Relaxed point defects in Zn4As2O9 (P21/c)

Each is one defect in a periodic cell, named by the atoms that it adds and removes. Nearby atoms may have rearranged, and its site needn't be the most stable one. Unless it was free, the lattice is the bulk crystal's, which may come from another functional.

One O vacancy (As16O71Zn32, charge +2), loosely relaxed in r2SCAN:
119
Lattice="5.3488 0 -8.9309 9.7979 -8.1839 0.0023 -9.7979 -8.1839 -0.0023" pbc="T T T"
O 10.167 -6.802 -8.859
Zn 5.608 -6.597 -8.858
Zn 8.268 -13.483 -8.682
Zn 8.656 -5.61 -8.741
Zn 12.028 -6.116 -8.532
Zn 2.529 -6.127 -8.37
O 3.836 -10.886 -8.06
O 3.749 -2.703 -8.092
O 1.59 -12.497 -7.95
O 1.467 -4.536 -7.996
O 4.196 -13.588 -7.851
O 7.258 -9.549 -7.89
O 4.342 -5.363 -7.877
O -2.503 -9.572 -7.798
O -4.959 -8.199 -7.715
O 4.809 -8.15 -7.743
O -2.435 -6.742 -7.687
O 7.278 -6.724 -7.574
Zn 10.417 -8.399 -7.546
Zn 0.811 -9.024 -7.265
O 8.788 -4.168 -7.269
O 8.748 -12.383 -7.145
O 2.25 -7.701 -7.078
As 4.211 -12.146 -6.966
O 12.083 -7.615 -6.968
As 4.248 -3.913 -7.005
As -2.249 -8.198 -6.851
As 7.456 -8.239 -6.833
As 0.589 -12.277 -6.604
As 0.582 -4.194 -6.575
As 3.818 -16.224 -6.372
As 3.803 -8.07 -6.39
O 5.732 -3.414 -6.371
O 5.71 -11.673 -6.325
O -0.651 -8.283 -6.198
O 9.051 -8.32 -6.177
O 0.798 -10.687 -5.998
Zn 7.436 -4.208 -5.899
O 0.81 -2.633 -5.945
Zn 7.406 -12.368 -5.754
O 3.138 -12.247 -5.659
O 3.167 -4.079 -5.717
O 0.726 -13.523 -5.478
O 3.813 -9.493 -5.488
O 6.418 -8.364 -5.496
O -3.274 -8.273 -5.498
O 0.772 -5.44 -5.454
O 3.857 -1.288 -5.437
O 4.219 -14.964 -5.305
O 4.154 -6.782 -5.342
Zn -3.97 -10.078 -4.921
Zn 5.786 -10.132 -4.775
O -2.129 -10.805 -4.572
Zn -0.625 -9.606 -4.593
Zn 9.201 -9.644 -4.641
Zn 2.444 -2.481 -4.646
O 7.665 -10.801 -4.479
O 7.459 -5.499 -4.471
Zn 2.795 -13.854 -4.401
Zn 2.623 -10.68 -4.409
Zn 2.779 -5.64 -4.4
Zn 5.93 -6.675 -4.322
Zn -3.853 -6.632 -4.27
O -2.299 -5.483 -4.346
Zn -0.43 -6.165 -4.053
Zn 9.331 -6.192 -4.133
O 1.129 -9.568 -3.635
O 1.132 -1.388 -3.617
O 1.51 -15.068 -3.456
O 8.664 -7.959 -3.484
O 4.568 -10.877 -3.362
O -1.082 -7.947 -3.418
O 1.538 -6.871 -3.433
O 2.153 -12.267 -3.234
Zn -2.126 -12.116 -3.16
O 4.583 -5.437 -3.241
O 2.222 -4.003 -3.249
O 4.747 -2.549 -3.235
O 4.55 -13.713 -3.126
Zn -2.043 -3.899 -3.026
O -3.683 -8.013 -2.774
O 6.074 -8.021 -2.77
O -0.435 -12.829 -2.63
As 1.527 -8.307 -2.544
O -0.334 -4.645 -2.545
As 1.517 -0.119 -2.532
As 4.754 -12.236 -2.354
As 4.797 -4.035 -2.348
As -2.108 -8.096 -2.073
As 7.675 -8.124 -2.117
As 1.043 -12.364 -1.968
Zn -4.991 -9.108 -1.983
O 3.036 -8.794 -1.931
As 1.177 -4.194 -1.92
O -6.823 -8.686 -1.753
O -3.395 -12.232 -1.717
O -3.449 -3.97 -1.709
O -1.926 -9.619 -1.359
O 7.862 -9.648 -1.398
Zn 4.742 -8.079 -1.379
O 0.494 -8.171 -1.208
O 10.226 -8.195 -1.242
O 3.756 -12.121 -0.968
O 1.113 -10.949 -1.043
O -1.967 -6.766 -1.04
O 7.859 -6.828 -1.032
O 3.791 -3.906 -1
O 1.147 -2.799 -0.957
O 1.368 -13.639 -0.879
O 1.609 -5.485 -0.892
Zn 3.078 -10.274 -0.401
Zn -3.168 -10.885 -0.226
Zn 6.509 -10.807 -0.226
Zn -6.747 -10.374 -0.23
O -4.774 -9.716 -0.108
O 4.97 -9.66 -0.074
Zn -0.192 -1.573 -0.094
Zn 0.002 -14.817 -0.005
Zn -0.122 -9.747 -0.024

One Zn vacancy (As16O72Zn31, charge -2), loosely relaxed in r2SCAN:
119
Lattice="5.3488 0 -8.9309 9.7979 -8.1839 0.0023 -9.7979 -8.1839 -0.0023" pbc="T T T"
Zn 5.438 -14.764 -8.892
O 10.091 -6.822 -8.85
Zn 5.497 -6.625 -8.89
Zn 5.464 -9.783 -8.824
O 0.335 -6.777 -8.836
Zn -1.177 -5.518 -8.779
Zn 8.61 -5.618 -8.739
Zn 11.947 -6.152 -8.555
Zn 2.229 -6.107 -8.551
O 3.846 -10.865 -8.08
O 3.867 -2.717 -8.086
O 1.573 -12.487 -7.955
O 4.168 -13.578 -7.899
O -2.504 -9.507 -7.887
O 4.23 -5.408 -7.892
O 1.613 -4.317 -7.915
O 7.247 -9.531 -7.793
O -4.975 -8.18 -7.72
O 4.81 -8.166 -7.727
Zn 0.605 -8.389 -7.532
Zn 10.384 -8.447 -7.484
O -2.572 -6.686 -7.546
O 7.203 -6.673 -7.499
O 8.759 -4.192 -7.259
O 8.786 -12.438 -7.193
As 4.186 -12.14 -7.005
O 2.276 -7.596 -6.992
As 4.242 -3.971 -7.001
O 12.062 -7.555 -6.925
As -2.349 -8.195 -6.824
As 7.416 -8.21 -6.792
As 0.566 -12.287 -6.598
As 0.579 -4.108 -6.584
As 3.796 -16.212 -6.378
O 5.699 -11.71 -6.354
As 3.799 -8.05 -6.377
O 5.751 -3.496 -6.376
O -0.753 -8.271 -6.163
O 9.028 -8.233 -6.123
Zn 7.414 -12.424 -5.867
O 0.761 -10.757 -5.917
Zn 7.419 -4.318 -5.873
O 0.795 -2.581 -5.873
O 3.134 -12.25 -5.682
O 3.213 -4.077 -5.664
O 0.707 -13.592 -5.528
O 3.828 -9.504 -5.516
O -3.344 -8.383 -5.46
O 0.765 -5.382 -5.482
O 3.82 -1.277 -5.473
O 6.421 -8.342 -5.405
O 4.248 -14.946 -5.331
O 4.175 -6.787 -5.301
Zn -3.983 -10.177 -4.833
Zn 5.781 -10.155 -4.826
Zn -0.595 -9.677 -4.661
Zn 9.194 -9.645 -4.658
O 7.671 -10.835 -4.56
O -2.109 -10.879 -4.548
Zn 2.545 -2.497 -4.528
Zn 2.831 -13.834 -4.402
Zn 2.621 -10.661 -4.397
Zn 2.751 -5.672 -4.412
O 7.438 -5.552 -4.407
O -2.312 -5.505 -4.398
Zn -3.856 -6.67 -4.25
Zn 5.893 -6.726 -4.189
Zn 9.339 -6.246 -4.16
Zn -0.462 -6.188 -4.104
O 1.131 -9.511 -3.708
O 1.111 -1.424 -3.594
O 1.562 -15.113 -3.506
O 1.389 -6.792 -3.466
O 4.611 -10.966 -3.44
O -1.122 -7.992 -3.44
O 8.698 -7.984 -3.427
O 4.62 -2.705 -3.417
O 2.116 -12.291 -3.28
O 2.164 -4.061 -3.247
O 4.565 -13.756 -3.114
Zn -2.027 -12.163 -3.101
O 4.56 -5.524 -3.134
Zn -2.071 -3.884 -3.09
O 6.083 -8.095 -2.681
O -3.718 -8.033 -2.737
O -0.395 -13.037 -2.592
As 1.575 -8.265 -2.619
As 1.55 -0.142 -2.555
O -0.393 -4.632 -2.507
O 3.209 -8.542 -2.445
As 4.791 -4.036 -2.379
As 4.746 -12.252 -2.326
As -2.118 -8.152 -2.081
As 7.683 -8.188 -2.073
O -6.733 -8.809 -1.956
As 1.072 -12.419 -1.947
As 1.136 -4.205 -1.912
O -3.405 -12.158 -1.737
O -3.417 -4.02 -1.731
O 8.011 -9.732 -1.454
O -1.93 -9.657 -1.37
Zn -5.079 -8.023 -1.369
Zn 4.641 -8.294 -1.263
O 0.85 -10.953 -1.229
O 0.66 -8.193 -1.193
O 10.353 -8.164 -1.196
O 3.758 -12.119 -1.001
O 7.864 -6.911 -0.967
O -1.915 -6.837 -1.024
O 3.789 -3.901 -1.017
O 1.181 -2.784 -0.988
O 1.506 -13.648 -0.838
O 1.542 -5.473 -0.849
Zn -6.673 -10.31 -0.352
Zn 6.613 -10.865 -0.22
Zn -3.218 -10.785 -0.21
O -4.795 -9.632 -0.075
Zn -0.109 -1.564 -0.06
O 5.308 -9.569 -0.011

One Zn vacancy (As16O72Zn31, charge -1, atomic moments summing to 0.9 μB), loosely relaxed in r2SCAN:
119
Lattice="5.3488 0 -8.9309 9.7979 -8.1839 0.0023 -9.7979 -8.1839 -0.0023" pbc="T T T"
Zn 5.472 -14.762 -8.876
Zn 5.471 -6.62 -8.911
Zn 5.46 -9.78 -8.82
O 10.116 -6.887 -8.836
O 0.336 -6.765 -8.844
Zn -1.168 -5.507 -8.785
Zn 8.611 -5.637 -8.736
Zn 2.227 -6.097 -8.559
Zn 12.001 -6.142 -8.526
O 3.84 -10.869 -8.087
O 3.861 -2.694 -8.066
O 1.566 -12.518 -7.957
O 4.179 -13.585 -7.883
O -2.506 -9.511 -7.882
O 4.217 -5.392 -7.906
O 1.601 -4.289 -7.934
O 7.253 -9.528 -7.798
O -4.962 -8.176 -7.712
O 4.827 -8.156 -7.719
O -2.563 -6.687 -7.553
Zn 10.364 -8.464 -7.454
Zn 0.605 -8.386 -7.532
O 7.22 -6.673 -7.507
O 8.783 -12.423 -7.206
O 8.768 -4.238 -7.246
As 4.187 -12.136 -7.003
O 2.278 -7.586 -7.004
O 12.066 -7.636 -6.981
As 4.238 -3.968 -6.995
As -2.349 -8.195 -6.822
As 7.402 -8.207 -6.792
As 0.573 -12.308 -6.588
As 0.574 -4.091 -6.591
As 3.806 -16.236 -6.373
O 5.7 -11.703 -6.358
As 3.797 -8.04 -6.382
O 5.747 -3.5 -6.374
O -0.752 -8.267 -6.162
O 9.02 -8.243 -6.122
Zn 7.412 -12.428 -5.879
O 0.754 -10.774 -5.919
Zn 7.416 -4.321 -5.867
O 0.793 -2.541 -5.922
O 3.133 -12.244 -5.681
O 3.196 -4.075 -5.668
O 0.736 -13.616 -5.52
O 3.829 -9.496 -5.525
O -3.353 -8.374 -5.461
O 0.76 -5.355 -5.482
O 3.829 -1.296 -5.466
O 6.428 -8.337 -5.394
O 4.205 -14.958 -5.322
O 4.175 -6.778 -5.306
Zn -3.981 -10.178 -4.824
Zn 5.784 -10.157 -4.847
Zn -0.597 -9.683 -4.665
Zn 9.192 -9.658 -4.654
O -2.111 -10.881 -4.551
O 7.672 -10.843 -4.562
Zn 2.549 -2.502 -4.514
Zn 2.8 -13.83 -4.402
Zn 2.629 -10.652 -4.403
Zn 2.751 -5.669 -4.411
O 7.444 -5.553 -4.396
O -2.32 -5.513 -4.411
Zn -3.873 -6.671 -4.257
Zn 5.892 -6.716 -4.195
Zn -0.468 -6.197 -4.119
Zn 9.344 -6.242 -4.147
O 1.133 -9.516 -3.715
O 1.107 -1.43 -3.594
O 1.551 -15.117 -3.496
O 1.382 -6.795 -3.481
O 4.614 -10.93 -3.437
O -1.121 -7.999 -3.444
O 8.689 -7.99 -3.43
O 4.617 -2.722 -3.41
O 2.148 -12.277 -3.258
O 2.171 -4.065 -3.239
O 4.563 -13.734 -3.112
Zn -2.027 -12.154 -3.094
O 4.556 -5.547 -3.112
Zn -2.063 -3.911 -3.107
O 6.083 -8.088 -2.657
O -3.726 -8.023 -2.738
O -0.382 -13.02 -2.597
As 1.553 -8.262 -2.628
As 1.547 -0.149 -2.551
O -0.39 -4.644 -2.505
O 3.193 -8.535 -2.441
As 4.792 -4.051 -2.37
As 4.756 -12.228 -2.343
As -2.123 -8.154 -2.088
As 7.696 -8.161 -2.065
As 1.078 -12.402 -1.945
O -6.741 -8.82 -1.945
As 1.137 -4.216 -1.909
O -3.404 -12.173 -1.729
O -3.41 -3.989 -1.743
O -1.941 -9.663 -1.385
O 7.969 -9.694 -1.392
Zn -5.082 -8.032 -1.365
Zn 4.632 -8.244 -1.318
O 0.866 -10.937 -1.224
O 0.65 -8.194 -1.198
O 10.336 -8.165 -1.2
O 3.809 -12.058 -0.976
O 7.874 -6.878 -0.971
O -1.914 -6.842 -1.025
O 3.797 -3.93 -0.999
O 1.179 -2.797 -0.981
O 1.546 -5.491 -0.853
O 1.528 -13.63 -0.838
Zn -6.672 -10.328 -0.343
Zn 6.649 -10.877 -0.225
Zn -3.221 -10.784 -0.218
O -4.8 -9.635 -0.07
O 5.222 -9.6 -0.044
Zn -0.083 -1.561 -0.039

One As vacancy (As15O72Zn32, charge -5), loosely relaxed in r2SCAN:
119
Lattice="5.3488 0 -8.9309 9.7979 -8.1839 0.0023 -9.7979 -8.1839 -0.0023" pbc="T T T"
Zn 5.555 -6.59 -8.805
O 10.169 -6.65 -8.839
Zn 8.642 -5.561 -8.744
Zn -1.307 -5.518 -8.743
Zn 11.96 -6.014 -8.578
O 3.756 -10.861 -8.028
O -2.512 -9.354 -7.989
O 3.844 -2.597 -7.957
O 4.063 -13.533 -7.93
O 1.528 -12.392 -7.887
O 7.155 -9.543 -7.866
Zn 10.373 -8.274 -7.862
O 4.528 -5.26 -7.86
O 1.574 -4.383 -7.906
O 4.664 -8.1 -7.779
O -4.962 -8.102 -7.722
Zn 0.72 -8.108 -7.732
O 7.278 -6.736 -7.557
O -2.507 -6.541 -7.35
O 8.676 -4.074 -7.253
O 8.793 -12.343 -7.164
O 12.061 -7.626 -7.05
As 4.154 -12.139 -6.964
As 4.341 -3.888 -6.951
As 7.484 -8.244 -6.824
As -2.278 -8.129 -6.833
As 0.485 -12.279 -6.55
O 2.143 -7.626 -6.603
As 0.616 -4.162 -6.56
O 5.742 -11.76 -6.467
As 3.78 -16.15 -6.382
O 9.11 -8.434 -6.315
O -0.665 -8.31 -6.274
As 3.738 -8.046 -6.35
O 5.788 -3.31 -6.25
Zn 7.378 -12.614 -5.878
O 0.764 -10.798 -5.817
O 0.864 -2.645 -5.831
Zn 7.447 -4.162 -5.726
O 3.259 -4.098 -5.659
O 0.507 -13.671 -5.619
O 3.219 -12.296 -5.581
O 3.89 -9.542 -5.601
O -3.295 -8.362 -5.502
O 6.509 -8.362 -5.452
O 4.259 -14.846 -5.403
O 0.738 -5.417 -5.418
O 3.81 -1.151 -5.381
O 4.253 -6.819 -5.268
Zn 5.825 -10.203 -4.879
Zn 9.236 -9.721 -4.74
Zn -0.413 -9.637 -4.698
O 7.717 -10.903 -4.623
Zn -3.883 -10.029 -4.597
Zn 2.575 -2.502 -4.553
O -2.001 -10.786 -4.436
Zn 2.785 -5.687 -4.441
O -2.316 -5.579 -4.354
O 7.487 -5.45 -4.305
Zn 2.889 -10.745 -4.229
Zn -3.844 -6.787 -4.237
Zn 5.967 -6.656 -4.214
Zn -0.425 -6.189 -3.992
Zn 3.252 -13.834 -3.888
Zn 9.469 -6.03 -3.923
O 1.332 -9.521 -3.601
O 1.077 -1.449 -3.62
O 1.633 -15.132 -3.488
O -1.068 -8.049 -3.498
O 8.718 -7.92 -3.479
O 2.044 -12.37 -3.374
O 4.699 -10.687 -3.427
O 1.549 -6.845 -3.366
O 4.586 -2.73 -3.434
O 2.186 -4.06 -3.232
O 4.572 -5.514 -3.13
Zn -2.226 -3.899 -3.104
Zn -1.859 -11.988 -2.919
O -3.681 -8.57 -2.94
O -5.056 -6.23 -2.792
O 6.1 -8.033 -2.723
O -0.373 -4.655 -2.563
As 1.508 -0.177 -2.573
As 1.599 -8.283 -2.453
O -0.257 -12.865 -2.411
As 4.794 -4.032 -2.375
As -2.142 -8.315 -2.189
As 7.7 -8.09 -2.116
Zn 4.841 -9.446 -2.04
O -6.806 -8.906 -1.948
As 1.128 -4.212 -1.916
As 1.396 -12.374 -1.775
O -3.41 -12.119 -1.716
O 3.048 -8.623 -1.657
Zn -5.151 -7.955 -1.674
O -3.134 -4.002 -1.535
O -1.818 -9.786 -1.407
O 7.898 -9.568 -1.326
O 10.262 -8.205 -1.253
O 0.431 -8.109 -1.218
O -2.31 -6.971 -1.204
O 0.943 -10.879 -1.084
O 7.861 -6.753 -1.077
Zn -3.98 -5.592 -1.131
O 3.105 -12.123 -1.044
O 3.805 -3.851 -1.004
O 1.13 -2.808 -0.965
O 1.579 -5.472 -0.855
O 1.398 -13.829 -0.81
Zn -6.631 -10.256 -0.327
Zn -3.299 -10.764 -0.154
Zn 3.047 -10.432 -0.171
Zn -0.116 -14.737 -0.077
O 4.981 -9.815 -0.088
O -4.766 -9.518 -0.14
O -5.191 -6.737 -0.075
Zn -3.197 -2.758 -0.132
Zn -0.199 -9.728 -0.012
Zn -0.122 -1.532 -0.02

One As vacancy (As15O72Zn32, charge -4, atomic moments summing to 0.9 μB), loosely relaxed in r2SCAN:
119
Lattice="5.3488 0 -8.9309 9.7979 -8.1839 0.0023 -9.7979 -8.1839 -0.0023" pbc="T T T"
O 10.18 -6.65 -8.851
Zn 5.592 -6.594 -8.759
Zn -1.325 -5.521 -8.742
Zn 8.666 -5.545 -8.746
Zn 11.969 -6.014 -8.579
O 3.76 -10.836 -7.973
O -2.509 -9.355 -7.99
O 1.569 -4.37 -7.972
O 3.841 -2.639 -7.999
O 4.073 -13.525 -7.941
O 1.545 -12.383 -7.877
O 7.154 -9.531 -7.86
O 4.509 -5.292 -7.863
Zn 10.374 -8.265 -7.849
O -4.956 -8.119 -7.727
Zn 0.727 -8.078 -7.73
O 4.684 -8.126 -7.72
O 7.293 -6.724 -7.535
O -2.515 -6.541 -7.343
O 8.798 -12.336 -7.184
O 8.703 -4.06 -7.242
O 12.071 -7.636 -7.069
As 4.168 -12.148 -6.959
As 4.339 -3.911 -6.964
As 7.49 -8.238 -6.813
As -2.277 -8.132 -6.832
As 0.63 -4.166 -6.599
As 0.504 -12.29 -6.536
O 2.147 -7.774 -6.532
As 3.783 -16.169 -6.392
O 5.754 -11.774 -6.438
O 9.117 -8.435 -6.312
O -0.663 -8.306 -6.27
As 3.763 -8.085 -6.295
O 5.782 -3.327 -6.266
Zn 7.395 -12.657 -5.899
O 0.88 -2.653 -5.867
O 0.796 -10.823 -5.765
Zn 7.45 -4.16 -5.737
O 3.241 -4.113 -5.683
O 0.536 -13.689 -5.616
O 3.246 -12.306 -5.564
O 3.957 -9.564 -5.471
O -3.294 -8.363 -5.501
O 0.749 -5.431 -5.469
O 4.257 -14.862 -5.414
O 6.515 -8.367 -5.44
O 3.818 -1.181 -5.409
O 4.246 -6.839 -5.231
Zn 5.893 -10.232 -4.902
Zn 9.259 -9.735 -4.764
Zn -0.434 -9.638 -4.704
O 7.735 -10.92 -4.619
Zn -3.883 -10.03 -4.598
Zn 2.585 -2.514 -4.559
O -2.01 -10.791 -4.438
Zn 2.797 -5.677 -4.421
Zn 2.764 -10.754 -4.301
O -2.307 -5.586 -4.349
O 7.495 -5.449 -4.308
Zn -3.852 -6.793 -4.239
Zn 5.973 -6.643 -4.204
Zn -0.412 -6.207 -4.028
Zn 3.217 -13.854 -3.928
Zn 9.479 -6.047 -3.928
O 1.299 -9.518 -3.576
O 1.089 -1.455 -3.636
O 1.623 -15.135 -3.484
O -1.069 -8.047 -3.481
O 8.716 -7.933 -3.492
O 2.07 -12.36 -3.36
O 4.694 -10.629 -3.393
O 1.532 -6.839 -3.375
O 4.58 -2.74 -3.449
O 2.165 -4.07 -3.242
O 4.582 -5.51 -3.112
Zn -2.148 -3.938 -3.103
Zn -1.865 -12.02 -2.939
O -3.689 -8.561 -2.94
O -5.081 -6.227 -2.811
O 6.111 -8.04 -2.729
As 1.509 -0.187 -2.576
O -0.378 -4.678 -2.533
O -0.232 -12.852 -2.446
As 1.568 -8.266 -2.446
As 4.803 -4.019 -2.367
As -2.164 -8.265 -2.182
As 7.719 -8.106 -2.122
Zn 4.819 -9.318 -1.988
O -6.804 -8.906 -1.952
As 1.135 -4.218 -1.905
As 1.399 -12.371 -1.764
O -3.399 -12.095 -1.713
O 3.022 -8.602 -1.656
Zn -5.149 -7.943 -1.672
O -3.358 -3.856 -1.701
O -1.843 -9.706 -1.345
O 7.887 -9.587 -1.33
O 10.256 -8.22 -1.26
O 0.422 -8.087 -1.195
O -2.356 -6.884 -1.246
Zn -4.061 -5.539 -1.193
O 3.12 -12.125 -1.061
O 0.939 -10.887 -1.057
O 7.868 -6.768 -1.081
O 3.803 -3.838 -1.006
O 1.127 -2.809 -0.969
O 1.595 -5.477 -0.851
O 1.389 -13.82 -0.797
Zn -6.617 -10.241 -0.325
Zn 3.028 -10.454 -0.156
Zn -0.11 -14.757 -0.076
Zn 6.586 -10.918 -0.141
Zn -3.294 -10.744 -0.138
O 4.962 -9.803 -0.093
O -4.763 -9.496 -0.134
O -5.191 -6.717 -0.076
Zn -0.205 -9.723 -0.01
Zn -0.108 -1.542 -0.009

One interstitial O atom (As16O73Zn32, charge -2), loosely relaxed in r2SCAN:
121
Lattice="5.3488 0 -8.9309 9.7979 -8.1839 0.0023 -9.7979 -8.1839 -0.0023" pbc="T T T"
Zn 5.485 -14.823 -8.921
Zn 2.146 -10.574 -8.877
O 0.349 -6.713 -8.9
O 10.179 -6.741 -8.818
Zn 5.451 -6.623 -8.826
Zn -1.197 -5.567 -8.756
Zn 8.598 -5.603 -8.72
Zn 2.217 -5.991 -8.57
Zn 12.055 -6.074 -8.527
O 4.054 -11.18 -8.353
O 4.227 -5.25 -8.054
O 3.794 -2.594 -8.063
O 7.308 -9.483 -7.967
O 1.518 -4.205 -7.965
O 1.569 -12.445 -7.891
O -2.532 -9.575 -7.916
O 4.22 -13.758 -7.801
O -4.92 -8.224 -7.711
O 4.788 -8.189 -7.7
Zn 10.441 -8.429 -7.595
O -2.53 -6.747 -7.613
O 7.209 -6.681 -7.561
Zn 0.774 -8.278 -7.526
O 8.686 -12.322 -7.282
O 2.414 -9.333 -7.218
O 8.751 -4.28 -7.168
As 4.287 -12.231 -7.051
O 12.121 -7.67 -7.005
As 4.215 -3.898 -7.045
As -2.315 -8.255 -6.87
As 7.468 -8.202 -6.865
O 2.236 -6.98 -6.748
As 0.487 -3.98 -6.642
As 0.557 -12.393 -6.533
As 3.565 -8.184 -6.461
As 3.841 -16.271 -6.377
O 5.747 -11.714 -6.36
O 5.723 -3.463 -6.398
O -0.721 -8.347 -6.225
O 9.079 -8.234 -6.24
O 0.723 -2.423 -6.046
Zn 7.435 -12.42 -5.813
Zn 7.384 -4.246 -5.795
O 3.206 -12.273 -5.742
O 3.148 -4.061 -5.74
O 0.673 -10.971 -5.649
O 0.779 -13.755 -5.539
O -3.308 -8.378 -5.493
O 6.558 -8.394 -5.465
O 0.573 -5.187 -5.458
O 4.229 -6.849 -5.377
O 3.878 -1.314 -5.426
O 4.214 -15.008 -5.288
O 3.921 -9.384 -5.215
Zn 2.572 -5.848 -4.922
Zn -4.001 -10.148 -4.78
Zn 5.774 -10.105 -4.804
Zn 2.524 -10.646 -4.669
Zn -0.617 -9.662 -4.657
Zn 9.221 -9.631 -4.735
O -2.155 -10.847 -4.492
O 7.697 -10.822 -4.536
Zn 2.799 -13.849 -4.441
Zn 5.863 -6.728 -4.35
O -2.355 -5.492 -4.361
O 7.441 -5.525 -4.351
Zn 2.69 -2.58 -4.387
Zn -3.854 -6.712 -4.256
Zn 9.335 -6.188 -4.112
Zn -0.492 -6.157 -4.044
O 1.155 -1.436 -3.68
O 1.128 -9.541 -3.646
O -1.145 -7.973 -3.47
O 8.759 -7.993 -3.458
O 1.445 -6.842 -3.531
O 1.535 -15.073 -3.449
O 4.718 -10.995 -3.387
O 4.64 -2.931 -3.444
O 2.197 -12.258 -3.308
O 2.19 -4.2 -3.308
O 4.568 -13.811 -3.053
Zn -2.081 -12.094 -3.005
Zn -2.041 -3.848 -3.049
O -3.724 -8.109 -2.768
O 6.126 -8.149 -2.807
O 4.722 -5.746 -2.848
O -0.347 -12.836 -2.598
As 1.518 -8.259 -2.599
As 1.551 -0.167 -2.603
O -0.381 -4.678 -2.52
As 4.824 -12.298 -2.34
As 4.847 -4.163 -2.275
O -6.718 -8.832 -2.057
As -2.127 -8.154 -2.091
As 7.706 -8.187 -2.137
As 1.165 -12.366 -1.967
O 3.05 -8.644 -1.966
As 1.18 -4.281 -1.96
O -3.376 -4.066 -1.662
O -3.387 -12.101 -1.598
O 7.957 -9.719 -1.453
Zn 4.728 -7.789 -1.503
O -1.886 -9.659 -1.376
Zn -5.09 -8.024 -1.374
O 0.489 -8.146 -1.255
O 10.363 -8.224 -1.222
O 1.208 -10.908 -1.11
O 1.188 -2.831 -1.068
O 3.782 -12.082 -1.018
O 7.863 -6.9 -1.039
O -1.979 -6.842 -1.033
O 3.752 -3.956 -0.993
O 1.515 -13.625 -0.861
O 1.543 -5.543 -0.877
Zn 3.15 -10.217 -0.505
Zn -6.676 -10.319 -0.41
Zn 6.549 -10.747 -0.247
O 5.02 -9.561 -0.21
O -4.902 -9.582 -0.135
Zn -0.066 -1.616 -0.063
Zn -0.086 -9.721 -0.035

One interstitial O atom (As16O73Zn32, charge -1, atomic moments summing to 0.9 μB), loosely relaxed in r2SCAN:
121
Lattice="5.3488 0 -8.9309 9.7979 -8.1839 0.0023 -9.7979 -8.1839 -0.0023" pbc="T T T"
Zn 5.487 -14.825 -8.913
O 0.362 -6.703 -8.909
O 10.172 -6.736 -8.816
Zn 5.458 -6.615 -8.843
Zn 2.235 -5.919 -8.67
Zn -1.204 -5.556 -8.748
Zn 8.601 -5.592 -8.714
Zn 12.053 -6.078 -8.533
O 3.984 -11.085 -8.245
O 3.793 -2.608 -8.076
O 7.282 -9.484 -7.954
O 4.211 -5.278 -8.03
O 1.525 -4.198 -7.96
O 1.575 -12.449 -7.892
O -2.516 -9.57 -7.918
O 4.219 -13.713 -7.84
O -4.916 -8.219 -7.714
O 4.766 -8.169 -7.703
Zn 10.433 -8.415 -7.581
Zn 0.79 -8.209 -7.594
O -2.516 -6.741 -7.615
O 7.202 -6.679 -7.556
O 8.701 -12.329 -7.265
O 2.374 -9.286 -7.218
O 8.762 -4.266 -7.174
As 4.28 -12.223 -7.024
O 12.122 -7.661 -7.007
As 4.213 -3.902 -7.048
As -2.295 -8.249 -6.877
As 7.456 -8.199 -6.856
O 2.235 -7.023 -6.799
As 0.501 -3.993 -6.627
As 0.565 -12.395 -6.53
As 3.842 -16.269 -6.384
O 5.754 -11.72 -6.36
As 3.594 -8.168 -6.446
O 5.727 -3.47 -6.417
O -0.685 -8.339 -6.262
O 9.062 -8.25 -6.227
O 0.74 -2.446 -6.01
Zn 7.438 -12.43 -5.807
Zn 7.387 -4.248 -5.813
O 3.208 -12.298 -5.712
O 0.708 -10.966 -5.662
O 3.16 -4.073 -5.733
O 0.773 -13.756 -5.535
O -3.281 -8.377 -5.498
O 6.51 -8.377 -5.472
O 0.605 -5.229 -5.468
O 3.885 -1.315 -5.437
O 4.224 -15.004 -5.301
O 3.916 -9.463 -5.313
O 4.152 -6.891 -5.308
Zn -3.987 -10.148 -4.806
Zn 5.797 -10.118 -4.79
Zn 2.56 -5.799 -4.825
Zn -0.596 -9.667 -4.692
Zn 9.231 -9.639 -4.717
Zn 2.534 -10.693 -4.596
O -2.141 -10.846 -4.515
O 7.698 -10.822 -4.533
Zn 2.797 -13.876 -4.432
O -2.347 -5.493 -4.352
O 7.434 -5.523 -4.364
Zn 2.691 -2.569 -4.399
Zn -3.844 -6.714 -4.277
Zn 5.868 -6.722 -4.334
Zn 9.331 -6.194 -4.11
Zn -0.494 -6.166 -4.04
O 1.163 -1.44 -3.664
O 1.139 -9.547 -3.646
O -1.133 -7.995 -3.484
O 8.747 -7.995 -3.462
O 1.436 -6.849 -3.509
O 4.643 -2.909 -3.457
O 1.536 -15.082 -3.439
O 4.702 -11 -3.394
O 2.197 -12.281 -3.286
O 2.2 -4.195 -3.302
O 4.575 -13.825 -3.039
Zn -2.076 -12.094 -3.034
Zn -2.037 -3.842 -3.041
O 4.706 -5.727 -2.872
O -3.717 -8.118 -2.785
O 6.112 -8.145 -2.803
O -0.358 -12.849 -2.589
As 1.515 -8.272 -2.586
As 1.548 -0.17 -2.588
O -0.375 -4.676 -2.521
As 4.816 -12.302 -2.339
As 4.839 -4.146 -2.297
As -2.12 -8.167 -2.11
As 7.698 -8.189 -2.137
As 1.152 -12.383 -1.956
O -6.72 -8.83 -2.027
O 3.049 -8.659 -1.961
As 1.181 -4.274 -1.956
O -3.382 -4.067 -1.658
O -3.387 -12.094 -1.622
O 7.944 -9.724 -1.456
Zn 4.723 -7.802 -1.483
O -1.888 -9.664 -1.371
Zn -5.098 -7.976 -1.429
O 0.483 -8.157 -1.244
O 10.353 -8.227 -1.216
O 1.19 -10.926 -1.093
O -1.97 -6.847 -1.059
O 1.193 -2.826 -1.066
O 3.782 -12.086 -1.011
O 7.854 -6.903 -1.04
O 3.772 -3.922 -0.992
O 1.515 -13.639 -0.857
O 1.554 -5.535 -0.874
Zn 3.136 -10.23 -0.48
Zn -6.669 -10.299 -0.404
Zn 6.537 -10.728 -0.246
O 4.999 -9.561 -0.186
O -4.87 -9.536 -0.115
Zn -0.069 -1.617 -0.061
Zn -3.231 -10.648 -0.03
Zn -0.085 -9.729 -0.028
